Relaxed structures from a DFT study of Zn on Sn's site in free-standing monolayer SnS (puckered)

They can include metastable forms and reference structures, such as a clean host or a free molecule. Learned potentials proposed many of the starting structures, and made any amorphous part.

A slab (S50Sn49Zn, charge +2), relaxed in HSE06:
100
Lattice="19.8228 0 0 0 22.1929 0 0 0 19" pbc="T T F"
Sn 3.988 22.094 7.723
Sn 7.921 0.029 7.798
Sn 11.894 0.025 7.809
Sn 3.947 17.676 7.783
Sn 7.928 17.659 7.778
Sn 11.887 17.67 7.791
Sn 15.86 17.683 7.81
Sn 19.815 17.655 7.811
Sn 19.732 22.073 7.777
Sn 15.857 22.151 7.814
Sn 7.943 4.443 7.883
Sn 11.908 4.423 7.918
Sn 3.896 13.266 7.896
Sn 7.915 13.263 7.869
Sn 11.918 13.265 7.883
Sn 15.919 13.273 7.914
Sn 19.818 13.291 7.919
Sn 4.037 4.752 7.969
Sn 8.031 8.906 7.959
Sn 11.822 8.887 7.966
Sn 4.175 9.123 8.037
Sn 15.841 4.639 8.051
Sn 0.006 8.762 8.101
Sn 15.654 9.118 8.05
S 5.88 2.804 8.227
S 1.78 3.234 8.16
S 9.913 15.848 8.164
S 1.983 15.929 8.24
S 5.944 15.957 8.203
S 13.864 15.967 8.233
S 1.942 20.411 8.157
S 5.929 20.419 8.158
S 13.897 20.449 8.17
S 17.823 20.36 8.215
S 9.9 20.49 8.16
S 9.915 2.688 8.258
S 13.939 2.747 8.314
S 5.831 11.392 8.292
S 14 11.38 8.309
S 9.918 11.602 8.308
S 17.825 15.93 8.251
S 18.047 3.105 8.407
S 9.92 7.12 8.397
S 13.846 7.244 8.41
S 6.004 7.267 8.398
S 1.952 11.534 8.365
S 17.858 11.545 8.379
S 18.139 6.731 8.544
S 1.711 6.782 8.552
Sn 0.005 4.819 8.879
Zn 1.907 1.696 9.855
S 3.841 0.56 10.233
S 11.904 0.436 10.347
S 0.011 0.508 10.321
S 7.861 0.474 10.323
S 15.935 0.498 10.324
S 0.004 18.166 10.335
S 3.96 18.193 10.302
S 7.941 18.198 10.291
S 11.861 18.22 10.3
S 15.84 18.188 10.338
S 7.928 4.874 10.434
S 7.871 13.725 10.379
S 11.95 13.719 10.393
S -0.001 13.792 10.442
S 3.971 13.776 10.407
S 15.841 13.784 10.427
S 11.897 4.876 10.462
S 4.043 4.999 10.546
S 7.968 9.427 10.487
S 11.863 9.415 10.496
S 15.796 4.985 10.617
S 3.918 9.315 10.554
S 15.919 9.299 10.568
S 19.82 9.341 10.595
Sn 5.868 2.259 10.728
Sn 5.92 15.54 10.749
Sn 9.91 15.454 10.707
Sn 1.978 19.931 10.702
Sn 5.957 19.914 10.689
Sn 13.85 19.947 10.701
Sn 9.897 19.99 10.685
Sn 9.881 2.145 10.78
Sn 13.882 2.17 10.81
Sn 1.984 15.537 10.79
Sn 13.892 15.542 10.777
Sn 17.836 15.533 10.799
Sn 17.83 19.88 10.752
Sn 17.881 2.195 10.877
Sn 9.91 6.572 10.911
Sn 6.049 6.678 10.934
Sn 13.777 6.68 10.948
Sn 1.968 11.126 10.909
Sn 5.968 11.1 10.873
Sn 13.864 11.083 10.887
Sn 17.858 11.123 10.921
Sn 9.917 11.173 10.882
Sn 2.145 6.734 11.143
Sn 17.727 6.719 11.152
S 0.041 4.93 11.277

A slab (S50Sn49Zn), relaxed in HSE06:
100
Lattice="19.8228 0 0 0 22.1929 0 0 0 19" pbc="T T F"
S 2.084 2.603 7.818
Sn 4.064 4.354 7.882
Sn 19.762 22.071 8.026
Sn 0.1 4.328 8.101
Sn 7.984 4.353 8.065
Sn 11.912 4.366 8.127
Sn 15.872 4.433 8.144
Sn 15.839 22.109 8.144
Sn 3.953 22.189 8.107
Sn 0.081 8.802 8.205
Sn 3.949 8.802 8.205
Sn 7.951 8.903 8.17
Sn 11.88 8.909 8.191
Sn 15.877 8.851 8.21
Sn 0.026 13.284 8.247
Sn 3.977 13.292 8.231
Sn 0.007 17.694 8.197
Sn 3.973 17.714 8.212
Sn 15.862 17.695 8.234
Sn 7.921 22.104 8.155
Sn 11.895 22.087 8.158
Sn 7.918 13.309 8.256
Sn 11.936 13.274 8.308
Sn 15.898 13.284 8.274
Sn 7.952 17.693 8.263
Sn 11.905 17.698 8.259
S 6.013 2.617 8.402
S 9.942 2.617 8.493
S 13.911 2.675 8.536
S 17.814 2.676 8.458
S 17.901 7.079 8.531
S 5.994 7.15 8.487
S 9.93 7.156 8.54
S 17.809 20.346 8.523
S 1.977 20.419 8.47
S 1.988 7.009 8.577
S 13.855 7.175 8.553
S 5.948 11.546 8.613
S 17.855 11.532 8.624
S 2.006 11.559 8.618
S 9.923 11.587 8.641
S 1.988 15.962 8.608
S 5.963 15.978 8.634
S 17.851 15.961 8.626
S 5.922 20.408 8.597
S 9.925 20.368 8.58
S 13.872 20.351 8.565
S 13.954 11.479 8.655
S 9.935 15.928 8.658
S 13.88 15.957 8.663
Zn 1.808 2.074 10.101
S 0.05 0.504 10.507
S 4.106 4.76 10.456
S 7.9 0.438 10.649
S 15.87 0.409 10.646
S 3.735 0.726 10.576
S 0.567 4.125 10.639
S 7.959 4.848 10.586
S 11.871 4.862 10.643
S 11.906 0.427 10.668
S 15.831 5.006 10.676
S 0.05 9.319 10.726
S 3.975 9.276 10.726
S 7.93 9.315 10.709
S 11.883 9.355 10.74
S 0.021 18.235 10.701
S 3.944 18.226 10.718
S 15.991 9.154 10.786
S 0.011 13.748 10.771
S 11.951 13.701 10.837
S 3.973 13.773 10.757
S 7.925 13.762 10.786
S 15.887 13.768 10.795
S 7.93 18.211 10.779
S 11.895 18.204 10.77
S 15.878 18.207 10.751
Sn 9.877 2.145 11.026
Sn 13.902 2.133 11.048
Sn 17.925 2.189 10.976
Sn 5.834 2.251 10.96
Sn 2.053 6.231 11.049
Sn 5.97 6.552 10.979
Sn 9.893 6.59 11.04
Sn 17.624 6.883 11.034
Sn 1.972 20.032 11.015
Sn 13.778 6.628 11.065
Sn 2.036 11.032 11.132
Sn 5.933 11.017 11.125
Sn 13.866 11.02 11.149
Sn 17.937 11.045 11.131
Sn 1.995 15.51 11.132
Sn 5.943 19.941 11.106
Sn 9.918 19.965 11.114
Sn 13.889 19.954 11.102
Sn 17.851 19.96 11.061
Sn 9.87 11.067 11.153
Sn 5.941 15.509 11.156
Sn 9.931 15.462 11.174
Sn 13.911 15.499 11.182
Sn 17.87 15.507 11.151

A slab (S50Sn49Zn), relaxed in HSE06:
100
Lattice="19.8228 0 0 0 22.1929 0 0 0 19" pbc="T T F"
S 2.068 2.643 7.817
Sn 4.048 4.389 7.875
Sn 19.751 22.108 8.035
Sn 3.937 0.036 8.117
Sn 0.085 4.366 8.099
Sn 7.969 4.387 8.06
Sn 11.897 4.399 8.122
Sn 15.856 4.469 8.139
Sn 15.825 22.146 8.148
Sn 0.064 8.842 8.195
Sn 3.935 8.842 8.194
Sn 7.936 8.941 8.16
Sn 11.865 8.948 8.181
Sn 15.861 8.888 8.202
Sn 0.011 13.323 8.246
Sn 3.962 13.333 8.23
Sn 15.848 17.739 8.241
Sn 19.815 17.734 8.203
Sn 3.958 17.753 8.217
Sn 7.904 22.143 8.16
Sn 11.879 22.125 8.164
Sn 11.922 13.314 8.303
Sn 15.884 13.324 8.271
Sn 7.904 13.351 8.254
Sn 7.936 17.733 8.269
Sn 11.891 17.741 8.266
S 5.997 2.654 8.401
S 9.927 2.651 8.492
S 13.895 2.71 8.535
S 17.799 2.716 8.458
S 17.886 7.116 8.523
S 5.979 7.189 8.477
S 9.915 7.195 8.53
S 13.838 7.213 8.543
S 17.796 20.384 8.53
S 1.964 20.454 8.48
S 1.973 7.051 8.565
S 13.939 11.519 8.646
S 1.991 11.597 8.613
S 5.934 11.588 8.608
S 9.909 11.627 8.634
S 17.84 11.572 8.62
S 1.973 16.001 8.612
S 5.948 16.015 8.637
S 17.835 16.001 8.629
S 5.904 20.447 8.604
S 9.908 20.407 8.588
S 13.856 20.388 8.572
S 9.92 15.968 8.662
S 13.866 16 8.667
Zn 1.793 2.118 10.107
S 4.087 4.803 10.447
S 0.035 0.548 10.514
S 15.856 0.451 10.649
S 3.718 0.77 10.585
S 0.554 4.168 10.637
S 7.945 4.888 10.579
S 11.855 4.901 10.635
S 7.882 0.481 10.653
S 11.891 0.467 10.673
S 15.814 5.046 10.669
S 3.96 9.311 10.716
S 0.034 9.354 10.717
S 7.916 9.354 10.699
S 11.868 9.394 10.73
S 0.005 18.27 10.709
S 3.931 18.26 10.725
S 15.973 9.191 10.779
S 11.937 13.735 10.834
S 3.958 13.807 10.757
S 7.911 13.797 10.786
S 15.872 13.803 10.792
S 19.819 13.784 10.77
S 7.914 18.248 10.787
S 11.879 18.245 10.778
S 15.864 18.246 10.759
Sn 9.86 2.187 11.026
Sn 13.887 2.175 11.049
Sn 17.911 2.234 10.978
Sn 5.817 2.296 10.961
Sn 2.037 6.278 11.04
Sn 5.955 6.592 10.97
Sn 9.878 6.63 11.03
Sn 17.609 6.923 11.027
Sn 1.958 20.061 11.024
Sn 13.761 6.669 11.056
Sn 2.02 11.066 11.127
Sn 5.918 11.053 11.118
Sn 9.854 11.105 11.145
Sn 13.846 11.065 11.139
Sn 17.919 11.077 11.126
Sn 1.979 15.544 11.135
Sn 5.928 19.979 11.112
Sn 9.902 20.005 11.121
Sn 13.873 19.994 11.109
Sn 17.836 19.999 11.068
Sn 5.926 15.544 11.158
Sn 9.917 15.496 11.176
Sn 13.897 15.533 11.183
Sn 17.855 15.543 11.152

A slab (S50Sn49Zn, charge -1, net moment 1 μB), relaxed in HSE06:
100
Lattice="19.8228 0 0 0 22.1929 0 0 0 19" pbc="T T F"
S 2.065 2.55 7.904
Sn 3.993 4.289 7.89
Sn 15.805 8.982 7.935
Sn 3.94 0.055 8.039
Sn 15.92 4.284 8.005
Sn 7.962 4.354 8.005
Sn 11.931 4.384 8.027
Sn 0.08 8.773 8.029
Sn 11.9 8.849 7.998
Sn 7.926 8.874 8.041
Sn 15.863 13.325 8.049
Sn 19.775 22.107 7.975
S 17.765 7.263 8.125
Sn 0.018 13.295 8.059
Sn 3.96 13.276 8.085
Sn 7.886 13.274 8.09
Sn 11.861 13.35 8.081
Sn 0.013 17.731 8.06
Sn 11.865 17.718 8.097
Sn 15.849 17.725 8.073
Sn 3.974 17.75 8.078
Sn 7.903 17.754 8.112
Sn 7.923 22.128 8.075
Sn 11.889 22.106 8.057
Sn 15.846 22.111 8.075
Sn 3.853 8.677 8.151
S 13.888 7.137 8.329
S 6.017 2.59 8.375
S 9.95 2.646 8.408
S 13.894 2.617 8.406
S 5.971 7.123 8.408
S 9.924 7.122 8.382
S 5.915 11.507 8.448
S 9.895 11.576 8.442
S 13.849 11.632 8.429
S 17.85 11.567 8.391
S 17.847 16.002 8.446
S 17.803 20.343 8.411
S 1.993 20.438 8.388
S 13.855 20.362 8.446
S 17.846 2.538 8.496
S 1.989 11.568 8.459
S 1.996 16 8.45
S 5.946 16.003 8.479
S 9.867 15.992 8.481
S 13.861 15.976 8.461
S 5.944 20.432 8.486
S 9.927 20.375 8.472
Sn 0.013 4.365 8.552
S 1.914 6.883 8.609
Zn 1.903 1.923 10.185
S 0.048 0.375 10.485
S 4.15 4.744 10.462
S 7.989 4.867 10.516
S 11.951 4.906 10.525
S 15.909 4.914 10.476
Sn 18.055 6.423 10.53
S 11.907 9.332 10.521
S 15.85 9.338 10.48
S 19.798 9.304 10.537
S 15.831 0.342 10.591
S 7.95 0.437 10.577
S 11.909 0.436 10.568
S 3.832 0.609 10.556
S 3.931 9.269 10.635
S 7.935 9.317 10.565
S 0.001 13.779 10.577
S 3.962 13.77 10.603
S 7.898 13.751 10.607
S 11.868 13.789 10.607
S 15.869 13.778 10.571
S 0.02 18.226 10.571
S 3.958 18.229 10.587
S 7.916 18.224 10.639
S 11.881 18.171 10.614
S 15.855 18.192 10.594
Sn 13.96 6.667 10.848
Sn 13.909 2.139 10.927
Sn 5.884 2.219 10.92
Sn 9.909 2.17 10.932
Sn 5.996 6.561 10.907
Sn 9.964 6.619 10.894
Sn 17.846 11.034 10.905
Sn 9.918 11.05 10.945
Sn 13.895 11.059 10.929
Sn 17.847 19.938 10.938
Sn 1.977 20.016 10.92
Sn 17.925 2.059 11.005
S 0.779 3.82 10.985
Sn 1.947 11.005 10.967
Sn 5.914 11.01 10.961
Sn 1.983 15.512 10.965
Sn 5.93 15.501 10.991
Sn 9.877 15.501 10.994
Sn 13.874 15.506 10.974
Sn 17.847 15.507 10.962
Sn 9.912 19.941 10.993
Sn 13.874 19.925 10.973
Sn 5.936 19.956 10.986
Sn 2.053 6.12 11.11

A slab (S50Sn49Zn, charge -1, net moment 1 μB), relaxed in HSE06:
100
Lattice="19.8228 0 0 0 22.1929 0 0 0 19" pbc="T T F"
Sn 7.906 4.423 8.013
Sn 11.895 4.408 8.028
Sn 15.883 4.423 8.015
Sn 3.98 4.498 7.969
Sn 19.806 4.498 7.971
Sn 4.01 22.132 8.022
Sn 19.777 22.132 8.023
S 1.981 2.766 8.085
Sn 0.014 8.903 8.099
Sn 3.951 8.903 8.098
Sn 7.913 8.888 8.096
Sn 11.894 8.866 8.081
Sn 15.874 8.888 8.096
Sn 7.911 13.305 8.138
Sn 11.894 13.3 8.133
Sn 15.877 13.306 8.138
Sn 0.017 17.733 8.122
Sn 3.948 17.732 8.122
Sn 7.91 17.723 8.121
Sn 11.894 17.726 8.119
Sn 15.878 17.723 8.121
Sn 7.911 22.171 8.061
Sn 11.895 22.157 8.052
Sn 15.878 22.171 8.063
Sn 0.01 13.321 8.15
Sn 3.956 13.321 8.15
S 5.935 2.675 8.344
S 17.853 2.674 8.349
S 9.903 2.677 8.384
S 13.886 2.677 8.386
S 1.983 7.119 8.418
S 5.942 7.144 8.44
S 9.908 7.131 8.418
S 13.879 7.131 8.418
S 17.846 7.144 8.44
S 1.983 20.396 8.416
S 9.905 20.431 8.442
S 13.883 20.431 8.443
S 1.983 11.553 8.508
S 5.945 11.554 8.503
S 9.911 11.565 8.49
S 13.877 11.565 8.489
S 17.843 11.554 8.503
S 1.983 15.96 8.509
S 5.946 15.973 8.507
S 9.912 15.994 8.505
S 13.876 15.994 8.504
S 17.842 15.973 8.506
S 5.954 20.384 8.457
S 17.834 20.383 8.458
Zn 1.982 1.617 10.032
S 0.039 0.527 10.546
S 3.926 0.529 10.545
S 0.01 4.852 10.512
S 3.956 4.85 10.511
S 7.923 4.873 10.535
S 11.894 4.871 10.546
S 15.865 4.875 10.537
S 7.903 0.486 10.562
S 11.894 0.462 10.561
S 15.885 0.485 10.563
S -0.002 9.324 10.626
S 3.967 9.324 10.626
S 7.943 9.311 10.623
S 11.894 9.295 10.61
S 15.845 9.312 10.623
S 0 18.221 10.634
S 3.966 18.221 10.634
S 7.939 18.221 10.637
S 11.894 18.232 10.631
S 15.849 18.22 10.638
S 3.974 13.775 10.67
S 7.943 13.761 10.661
S 11.894 13.756 10.656
S 15.845 13.761 10.661
S 19.815 13.776 10.67
Sn 9.905 2.23 10.908
Sn 13.884 2.229 10.91
Sn 5.918 2.288 10.875
Sn 17.87 2.284 10.88
Sn 1.984 6.568 10.924
Sn 5.929 6.593 10.941
Sn 9.92 6.64 10.926
Sn 13.867 6.64 10.926
Sn 17.859 6.594 10.943
Sn 1.983 11.047 11.02
Sn 5.97 11.051 11.014
Sn 9.929 11.072 11
Sn 13.859 11.073 11
Sn 17.818 11.052 11.014
Sn 1.983 15.503 11.031
Sn 5.974 15.511 11.026
Sn 9.929 15.529 11.021
Sn 13.859 15.529 11.02
Sn 17.814 15.511 11.025
Sn 17.815 19.95 10.985
Sn 1.983 19.967 10.952
Sn 5.973 19.95 10.983
Sn 9.926 20.009 10.966
Sn 13.862 20.009 10.967

A slab (S50Sn49Zn), relaxed in HSE06:
100
Lattice="19.8228 0 0 0 22.1929 0 0 0 19" pbc="T T F"
Sn 3.997 4.49 7.942
Sn 19.786 4.494 7.941
Sn 7.94 4.432 8.02
Sn 15.845 4.433 8.017
Sn 4.032 22.12 7.988
Sn 19.753 22.12 7.985
S 1.98 2.794 8.062
Sn 11.892 4.429 8.057
Sn 3.97 8.891 8.071
Sn 7.934 8.895 8.105
Sn 11.891 8.885 8.11
Sn 15.848 8.895 8.104
Sn 19.814 8.891 8.07
Sn 3.967 13.31 8.118
Sn 7.937 13.313 8.141
Sn 15.847 13.313 8.139
Sn 19.816 13.31 8.116
Sn 3.968 17.72 8.086
Sn 7.937 17.736 8.122
Sn 11.891 17.749 8.14
Sn 15.846 17.736 8.119
Sn 19.816 17.72 8.084
Sn 7.943 22.187 8.067
Sn 11.891 22.181 8.074
Sn 15.84 22.186 8.064
Sn 11.891 13.318 8.158
S 17.838 2.709 8.348
S 5.947 2.705 8.352
S 9.912 2.688 8.429
S 13.872 2.689 8.428
S 1.98 7.152 8.409
S 5.954 7.16 8.45
S 17.83 7.159 8.448
S 1.98 20.448 8.397
S 9.911 7.145 8.465
S 13.871 7.146 8.464
S 1.98 11.579 8.492
S 5.953 11.579 8.508
S 9.915 11.578 8.533
S 13.867 11.577 8.531
S 17.83 11.58 8.506
S 1.981 15.996 8.488
S 5.954 16 8.506
S 9.916 16.011 8.54
S 13.867 16.011 8.539
S 17.829 16 8.503
S 5.969 20.414 8.458
S 9.909 20.447 8.478
S 13.874 20.446 8.475
S 17.814 20.413 8.454
Zn 1.98 1.655 10.016
S 0.042 0.542 10.505
S 3.916 0.541 10.509
S 0.017 4.86 10.486
S 3.943 4.861 10.487
S 7.912 4.891 10.546
S 15.871 4.892 10.544
S 7.89 0.51 10.57
S 11.892 0.486 10.587
S 15.894 0.511 10.566
S 11.892 4.903 10.579
S 0.001 9.337 10.599
S 3.959 9.336 10.6
S 7.926 9.339 10.635
S 11.891 9.33 10.641
S 15.858 9.338 10.633
S -0.001 13.792 10.637
S 3.961 13.792 10.639
S 0.006 18.239 10.595
S 3.954 18.24 10.597
S 7.923 18.252 10.641
S 15.861 18.251 10.637
S 7.926 13.793 10.665
S 11.892 13.795 10.682
S 15.857 13.794 10.662
S 11.892 18.27 10.654
Sn 5.887 2.298 10.884
Sn 17.896 2.3 10.88
Sn 1.98 6.586 10.916
Sn 1.98 19.994 10.935
Sn 9.889 2.218 10.957
Sn 13.895 2.219 10.955
Sn 5.902 6.597 10.954
Sn 9.896 6.625 10.974
Sn 13.887 6.625 10.973
Sn 17.881 6.598 10.952
Sn 1.98 11.064 11.007
Sn 5.937 11.064 11.022
Sn 9.908 11.062 11.046
Sn 13.875 11.062 11.044
Sn 17.846 11.064 11.021
Sn 1.98 15.529 11.014
Sn 5.939 15.525 11.029
Sn 17.844 15.526 11.026
Sn 5.942 19.966 10.988
Sn 9.906 20.007 11.006
Sn 13.878 20.007 11.003
Sn 17.841 19.966 10.984
Sn 9.907 15.524 11.059
Sn 13.877 15.526 11.058

A slab (S50Sn49Zn, charge -2), relaxed in HSE06:
100
Lattice="19.8228 0 0 0 22.1929 0 0 0 19" pbc="T T F"
S 2.268 2.237 7.851
Sn 3.968 4.198 7.906
Sn 3.914 0.143 7.985
Sn 7.976 4.378 8.05
Sn 15.796 9.03 8.028
Sn 19.756 22.139 7.995
Sn 15.876 4.276 8.077
Sn 11.917 4.389 8.1
Sn 0.046 8.806 8.136
Sn 7.913 8.907 8.134
Sn 11.913 8.888 8.112
Sn 0.013 17.76 8.141
Sn 7.93 21.99 8.128
Sn 11.892 22.098 8.149
S 17.728 7.32 8.231
Sn 3.82 8.706 8.236
Sn 0.013 13.316 8.174
Sn 3.957 13.317 8.193
Sn 7.893 13.331 8.216
Sn 15.87 13.345 8.18
Sn 11.858 13.411 8.217
Sn 11.873 17.682 8.225
Sn 15.85 17.742 8.19
Sn 3.983 17.793 8.16
Sn 7.903 17.821 8.237
Sn 15.842 22.145 8.164
S 6.054 2.609 8.389
S 5.957 7.148 8.449
S 13.88 7.173 8.432
S 1.977 20.481 8.384
S 13.839 2.59 8.461
S 17.798 2.568 8.542
S 9.944 2.655 8.456
S 9.923 7.167 8.461
S 17.858 11.584 8.521
S 1.989 16.032 8.54
S 13.863 20.38 8.546
S 17.782 20.357 8.471
S 1.993 11.604 8.561
S 5.917 11.559 8.554
S 9.886 11.626 8.561
S 13.846 11.685 8.554
S 9.916 15.969 8.639
S 13.886 15.966 8.605
S 17.851 16.031 8.556
S 5.944 16.052 8.579
S 6.097 20.203 8.565
S 9.964 20.322 8.584
Sn 19.624 4.588 8.742
S 1.906 6.928 8.675
Zn 1.948 1.889 10.163
S 0.041 0.392 10.499
S 3.898 0.553 10.546
S 4.143 4.711 10.47
S 15.85 4.854 10.539
S 7.946 0.407 10.607
S 11.89 0.439 10.649
S 7.989 4.886 10.558
S 11.935 4.917 10.594
Sn 18.029 6.364 10.643
S 19.813 9.315 10.649
S 11.897 9.374 10.632
S 15.825 9.383 10.568
S 0.035 18.285 10.637
S 15.832 0.376 10.676
S 3.936 9.294 10.722
S 7.919 9.333 10.657
S 0.008 13.81 10.688
S 3.956 13.816 10.704
S 7.888 13.801 10.734
S 15.898 13.797 10.703
S 11.922 18.175 10.738
S 15.871 18.227 10.703
S 3.944 18.264 10.665
S 11.895 13.781 10.751
S 7.985 18.152 10.79
Sn 5.895 2.19 10.933
Sn 5.965 6.54 10.931
Sn 13.987 6.647 10.939
Sn 1.994 20.101 10.927
Sn 17.952 2.13 11.038
Sn 9.886 2.159 10.971
Sn 13.903 2.16 10.986
S 0.863 3.74 11.01
Sn 9.96 6.631 10.962
Sn 17.843 11.019 11.029
Sn 13.893 11.097 11.046
Sn 17.867 19.996 10.997
Sn 2.041 6.071 11.149
Sn 1.943 11.017 11.063
Sn 5.908 11.031 11.057
Sn 9.907 11.071 11.051
Sn 9.895 15.52 11.137
Sn 13.888 15.5 11.114
Sn 17.863 15.537 11.068
Sn 1.982 15.56 11.052
Sn 5.925 15.552 11.088
Sn 5.987 19.928 11.058
Sn 9.944 19.911 11.109
Sn 13.898 19.956 11.071

A slab (S50Sn49Zn, charge +2), relaxed in rev-vdW-DF2:
100
Lattice="20.2639 0 0 0 21.2164 0 0 0 19" pbc="T T F"
Sn 20.213 0.059 7.899
S 2.427 2.105 7.886
Sn 4.152 4.282 7.907
Sn 12.107 8.534 7.946
Sn 8.068 8.572 7.924
Sn 0.03 12.754 7.935
Sn 4.046 12.768 7.948
Sn 8.066 12.794 7.942
Sn 16.274 12.778 7.928
Sn 0.001 16.996 7.936
Sn 16.205 17.054 7.922
Sn 12.154 0.048 7.965
Sn 16.197 0.05 7.956
Sn 12.203 4.288 7.974
Sn 16.187 4.312 7.966
Sn 20.214 4.341 8.041
Sn 8.224 4.396 8.04
Sn 0.092 8.474 7.98
Sn 4.055 8.539 7.97
Sn 16.135 8.594 7.99
Sn 12.143 12.784 7.957
Sn 8.121 16.986 7.971
Sn 4.035 17.057 8.003
Sn 12.183 17.085 7.954
Sn 8.142 0.226 8.05
S 10.051 6.653 8.33
S 6.114 6.766 8.346
S 14.294 10.814 8.266
S 10.142 11.029 8.331
S 18.244 10.986 8.332
S 10.139 15.212 8.309
S 18.265 15.236 8.291
S 14.169 15.262 8.321
S 14.18 19.46 8.346
S 18.229 19.451 8.325
S 10.142 2.526 8.409
S 14.201 2.496 8.387
S 18.218 2.547 8.358
S 18.515 6.451 8.389
S 2.072 6.7 8.392
S 14.149 6.798 8.352
S 2.044 10.956 8.359
S 6.079 10.97 8.354
S 2.046 15.231 8.352
S 6.085 15.238 8.357
S 10.095 19.52 8.37
S 2.197 19.694 8.398
S 5.839 19.798 8.415
S 5.923 2.308 8.475
Sn 4.018 0.316 8.703
Zn 1.753 2.067 10.242
S 0.018 0.427 10.473
S 12.164 0.368 10.548
S 16.231 0.363 10.532
S 4.161 4.62 10.498
S 12.154 4.638 10.544
S 16.166 4.691 10.546
S 0.017 8.87 10.545
S 8.119 8.874 10.5
S 12.111 8.875 10.519
S 12.242 13.032 10.533
S 0.002 13.09 10.514
S 4.06 13.102 10.526
S 8.122 13.114 10.525
S 16.206 13.119 10.497
S 16.222 17.34 10.508
S 0.032 17.38 10.496
S 8.037 17.426 10.532
S 12.129 17.366 10.531
S 8.088 0.444 10.633
S 0.522 4.059 10.568
S 8.075 4.586 10.596
S 16.383 8.687 10.567
S 4.068 8.836 10.552
S 4.053 17.376 10.589
Sn 14.116 10.681 10.845
Sn 18.267 2.174 10.943
Sn 10.125 6.424 10.93
Sn 6.073 6.486 10.934
Sn 18.09 6.531 10.942
Sn 2.042 10.64 10.943
Sn 6.061 10.652 10.933
Sn 10.067 10.698 10.917
Sn 18.329 10.676 10.916
Sn 2.03 14.887 10.929
Sn 6.058 14.904 10.934
Sn 10.156 14.868 10.887
Sn 18.244 14.902 10.879
Sn 14.23 14.955 10.895
Sn 14.177 19.142 10.928
Sn 10.137 19.219 10.94
Sn 18.215 19.155 10.901
Sn 14.2 2.148 10.958
Sn 10.146 2.175 11.005
Sn 2.098 6.237 10.966
Sn 14.128 6.44 10.95
Sn 6.064 19.147 10.995
Sn 1.97 19.182 10.987
S 3.678 0.814 11.085
Sn 6.061 2.379 11.114

A slab (S50Sn49Zn, charge +1, net moment 1 μB), relaxed in r2SCAN+rVV10:
100
Lattice="19.7938 0 0 0 21.7673 0 0 0 19" pbc="T T F"
Sn 3.993 4.442 7.936
Sn 19.755 4.44 7.935
Sn 4.017 21.718 7.918
Sn 19.732 21.715 7.918
Sn 7.929 0.011 7.982
Sn 11.874 0.003 7.986
Sn 15.818 0.007 7.982
S 1.978 2.744 8.045
Sn 7.927 4.381 8.011
Sn 11.875 4.382 8.047
Sn 15.823 4.384 8.01
Sn 3.962 8.723 8.019
Sn 19.788 8.721 8.018
Sn 3.962 17.385 8.032
Sn 19.788 17.385 8.031
Sn 7.923 8.729 8.053
Sn 11.873 8.719 8.056
Sn 15.824 8.728 8.051
Sn 3.96 13.076 8.076
Sn 7.922 13.078 8.097
Sn 11.875 13.082 8.113
Sn 15.826 13.08 8.096
Sn 19.788 13.078 8.075
Sn 7.924 17.401 8.064
Sn 11.873 17.414 8.08
Sn 15.824 17.4 8.063
S 9.896 2.642 8.439
S 13.854 2.643 8.438
S 5.935 2.656 8.365
S 17.813 2.657 8.361
S 1.978 6.984 8.436
S 1.978 20.032 8.368
S 5.955 20.011 8.421
S 9.895 20.038 8.435
S 13.853 20.036 8.434
S 17.794 20.008 8.421
S 5.942 6.996 8.47
S 9.896 6.982 8.486
S 13.852 6.982 8.485
S 17.807 6.995 8.471
S 1.977 11.346 8.485
S 5.943 11.344 8.499
S 9.9 11.34 8.518
S 13.849 11.341 8.517
S 17.805 11.346 8.497
S 1.978 15.668 8.502
S 5.946 15.672 8.517
S 9.9 15.684 8.547
S 13.847 15.684 8.547
S 17.803 15.672 8.517
Zn 1.977 1.639 10.002
S 0.053 0.522 10.46
S 3.9 0.523 10.461
S 7.879 0.477 10.505
S 11.875 0.455 10.519
S 15.87 0.475 10.504
S 0.027 4.734 10.492
S 3.928 4.734 10.492
S 7.9 4.785 10.549
S 15.849 4.786 10.548
S 11.874 4.795 10.581
S 0.001 9.148 10.558
S 3.952 9.147 10.56
S 7.912 9.146 10.594
S 11.875 9.14 10.6
S 15.838 9.146 10.592
S -0.001 13.503 10.611
S 3.956 13.503 10.613
S 7.916 13.502 10.635
S 15.832 13.505 10.634
S 0.004 17.883 10.552
S 3.952 17.884 10.553
S 7.911 17.902 10.591
S 11.873 17.918 10.603
S 15.837 17.899 10.591
S 11.874 13.504 10.651
Sn 5.877 2.262 10.91
Sn 17.871 2.26 10.907
Sn 1.977 19.633 10.919
Sn 9.874 2.177 10.975
Sn 13.876 2.178 10.973
Sn 1.977 6.462 10.961
Sn 5.885 6.482 10.992
Sn 9.883 6.52 11.015
Sn 13.866 6.521 11.015
Sn 17.864 6.482 10.992
Sn 1.977 10.868 11.012
Sn 5.928 10.868 11.026
Sn 9.891 10.867 11.045
Sn 13.858 10.867 11.043
Sn 17.821 10.869 11.023
Sn 1.977 15.24 11.044
Sn 5.936 19.616 10.962
Sn 17.813 19.615 10.962
Sn 9.892 19.659 10.975
Sn 13.855 19.656 10.974
Sn 5.931 15.234 11.056
Sn 9.893 15.234 11.082
Sn 13.856 15.236 11.082
Sn 17.817 15.236 11.056
